Relaxed structures: Ge/Si0.9375Ge0.0625 on Si(001)

Each layer is strained to the substrate's lattice, and an alloy is one quasirandom cell.

A superlattice of the two layers (Ge50Si46), relaxed in r2SCAN:
96
Lattice="7.682 0 0 0 7.682 0 0 0 33.7912" pbc="T T T"
Ge 3.841 0 0.702
Ge 0 3.843 0.705
Ge 3.841 3.841 0.701
Ge 0 7.68 0.706
Ge 1.921 3.842 2.164
Ge 5.761 3.842 2.164
Ge 1.921 7.681 2.164
Ge 5.761 7.681 2.164
Ge 1.921 1.92 3.619
Ge 5.761 1.92 3.619
Ge 1.921 5.762 3.62
Ge 5.761 5.761 3.62
Ge 0 1.921 5.075
Ge 3.841 1.921 5.076
Ge 0 5.761 5.076
Ge 3.841 5.761 5.077
Ge 0 0 6.532
Ge 3.841 0 6.533
Ge 0 3.841 6.532
Ge 3.841 3.841 6.533
Ge 1.92 0 7.989
Ge 5.762 0 7.989
Ge 1.92 3.841 7.989
Ge 5.762 3.841 7.989
Ge 1.92 1.92 9.445
Ge 5.762 1.921 9.445
Ge 1.92 5.761 9.445
Ge 5.762 5.761 9.445
Ge 0 1.921 10.901
Ge 3.841 1.921 10.901
Ge 0 5.761 10.901
Ge 3.841 5.761 10.901
Ge 0 0.001 12.357
Ge 3.841 0 12.357
Ge 0 3.84 12.358
Ge 3.841 3.841 12.357
Ge 1.921 -0.001 13.814
Ge 5.761 -0.001 13.813
Ge 1.921 3.842 13.815
Ge 5.761 3.842 13.814
Ge 1.92 1.92 15.27
Ge 5.762 1.92 15.269
Ge 1.922 5.762 15.271
Ge 5.76 5.762 15.27
Ge 3.842 1.92 16.73
Ge 7.681 1.92 16.731
Ge 3.842 5.762 16.731
Ge 7.681 5.762 16.73
Si -0.001 0 18.132
Si 3.842 0 18.132
Si 3.843 3.841 18.129
Si 7.68 3.841 18.129
Si 1.921 0 19.482
Si 5.761 0 19.484
Si 1.921 3.841 19.473
Si 5.761 3.841 19.484
Si 1.921 1.926 20.834
Si 5.761 1.921 20.843
Si 1.921 5.756 20.836
Si 5.761 5.761 20.844
Si 0.004 1.925 22.192
Si 3.837 1.925 22.198
Si 0.004 5.757 22.198
Si 3.837 5.757 22.2
Si 0.024 0.005 23.538
Si 3.816 0 23.546
Si 0.001 3.836 23.56
Si 3.84 3.841 23.568
Si 1.916 0.004 24.922
Ge 5.765 0.004 24.923
Si 1.917 3.837 24.924
Si 5.766 3.837 24.924
Si 1.92 1.921 26.292
Si 5.762 1.945 26.313
Si 5.786 5.737 26.292
Si 1.897 5.761 26.271
Si 0.004 1.925 27.66
Si 3.837 1.925 27.661
Si 0.005 5.757 27.659
Ge 3.837 5.758 27.661
Si 0 0.001 29.016
Si 3.841 0.025 29.037
Si 0.005 3.84 29.024
Si 3.836 3.817 29.046
Si 1.916 0.004 30.384
Si 5.766 0.004 30.383
Si 1.916 3.837 30.393
Si 5.766 3.837 30.385
Si 5.767 1.92 31.747
Si 1.92 5.764 31.741
Si 5.762 5.762 31.738
Si 1.915 1.918 31.75
Si -0.001 1.92 33.102
Si 3.842 1.92 33.093
Si 3.842 5.762 33.091
Si 7.681 5.762 33.092
